Relaxed surfaces of Bi2Mo3O12 (P21/c)

Miller indices refer to the conventional cell with roughly a = 7.7 Å, b = 11.4 Å, c = 11.8 Å, beta = 114.3°. A slab's termination, or an adsorbate's site, needn't be the most stable one. Unless it was free, the lattice is the bulk crystal's, which may come from another functional.

A (010) slab (8 Bi, 12 Mo and 48 O atoms), relaxed in r2SCAN:
68
Lattice="7.7083 0 0 2.7404 10.8645 0 0 0 25.3849" pbc="T T F"
O 5.94 10.065 7.31
O 2.128 2.739 7.44
O 5.688 7.374 7.455
O 6.492 2.35 7.559
O 2.528 5.415 7.621
O 9.664 10.188 7.551
Mo 5.844 8.792 8.404
Mo 6.724 0.84 8.475
Bi 6.174 4.419 8.514
Mo 2.346 3.979 8.553
Bi 2.085 8.148 8.561
O 7.582 8.549 9.137
O 4.157 3.746 9.202
O 4.091 8.85 9.215
O 8.301 4.273 9.284
O 5.319 0.624 9.508
O 0.428 1.001 9.52
O 5.62 6.162 10.067
O 2.845 6.441 10.205
O 6.384 3.245 10.36
O 9.543 9.265 10.412
O 6.015 10.019 10.376
O 2.204 3.002 10.544
Mo 7.724 9.674 10.986
Mo 8.149 3.091 11.133
Bi 4.35 2.671 11.239
Mo 4.281 6.325 11.19
Bi 3.858 10.021 11.205
O 4.266 4.73 12.03
O 4.553 7.929 12.008
O 5.301 0.138 12.102
O 7.951 1.607 12.079
O 7.441 8.368 12.068
O 8.092 4.316 12.299
O 2.357 6.549 13.086
O 3.007 2.497 13.316
O 2.498 9.258 13.306
O 5.148 10.726 13.283
O 5.896 2.935 13.377
O 6.183 6.135 13.355
Bi 6.098 8.194 14.146
Bi 6.591 0.843 14.18
Mo 6.168 4.539 14.195
Mo 2.3 7.774 14.252
Mo 2.725 1.191 14.399
O 8.245 7.862 14.841
O 4.433 0.845 15.009
O 0.906 1.599 14.973
O 4.064 7.62 15.025
O 7.603 4.424 15.18
O 4.828 4.703 15.318
O 10.021 9.863 15.865
O 5.13 10.24 15.877
O 2.148 6.592 16.101
O 6.358 2.014 16.17
O 2.866 2.316 16.248
O 6.292 7.119 16.183
Bi 8.363 2.717 16.824
Mo 8.103 6.886 16.832
Bi 4.275 6.446 16.871
Mo 3.725 10.025 16.909
Mo 4.605 2.073 16.981
O 0.784 0.677 17.834
O 7.92 5.45 17.764
O 3.956 8.514 17.826
O 4.76 3.491 17.93
O 8.321 8.126 17.945
O 4.508 0.8 18.075

A (001) slab (8 Bi, 12 Mo and 48 O atoms), relaxed in r2SCAN:
68
Lattice="7.7083 0 0 0 11.4661 0 0 0 27.3938" pbc="T T F"
O 5.408 6.472 7.426
Bi 1.764 7.255 8.335
O 3.06 5.19 8.504
O 6.978 10.714 8.477
O 3.742 8.151 8.844
Mo 5.436 7.211 8.944
O 7.222 7.813 8.909
O 1.481 9.212 9.397
Mo 7.364 9.739 9.791
Mo 3.154 4.399 10.09
O 5.173 5.994 10.113
O 1.776 3.286 10.165
O 4.511 3.344 10.225
O 1.523 6.314 10.194
O 5.643 9.068 10.326
Bi 3.528 9.784 10.412
O 4.787 0.698 10.732
O 0.044 10.858 11.099
Bi 1.313 1.666 11.743
O 3.068 8.092 11.726
O 6.911 2.511 11.758
O 3.034 5.216 11.802
O 0.342 8.196 11.843
Mo 1.623 7.044 11.909
Mo 5.139 1.774 12.034
O 7.4 5.571 12.035
O 3.395 2.281 12.576
O 2.985 10.629 12.677
O 1.107 3.406 13.082
O 5.34 3.733 13.075
Mo 7.127 4.247 13.078
O 5.58 0.676 13.291
O 1.727 6.42 13.619
Bi 3.228 4.304 13.734
Bi 6.964 10.037 13.66
O 0.757 0.687 13.775
O 4.612 6.409 14.103
O 1.377 9.139 14.312
O 4.853 9.466 14.318
Mo 3.065 9.98 14.316
O 7.207 4.896 14.717
O 6.798 8.015 14.817
Mo 5.054 7.507 15.36
O 2.792 11.304 15.359
Mo 0.861 1.311 15.484
O 2.142 2.462 15.551
O 3.281 8.244 15.636
O 7.158 10.949 15.591
O 7.124 2.359 15.668
Bi 1.171 7.399 15.65
O 2.44 5.125 16.295
O 5.405 6.431 16.662
Bi 6.664 4.051 16.981
O 4.549 3.335 17.068
O 0.961 0.581 17.2
O 0.708 9.019 17.228
O 5.682 9.077 17.169
O 5.019 0.261 17.281
Mo 7.038 10.132 17.304
Mo 2.828 4.006 17.603
O 1.002 3.479 17.997
Mo 4.756 1.478 18.449
O 2.97 2.079 18.485
O 6.45 2.418 18.549
O 3.215 4.981 18.917
O 7.132 10.923 18.89
Bi 0.72 1.522 19.059
O 4.784 0.739 19.968
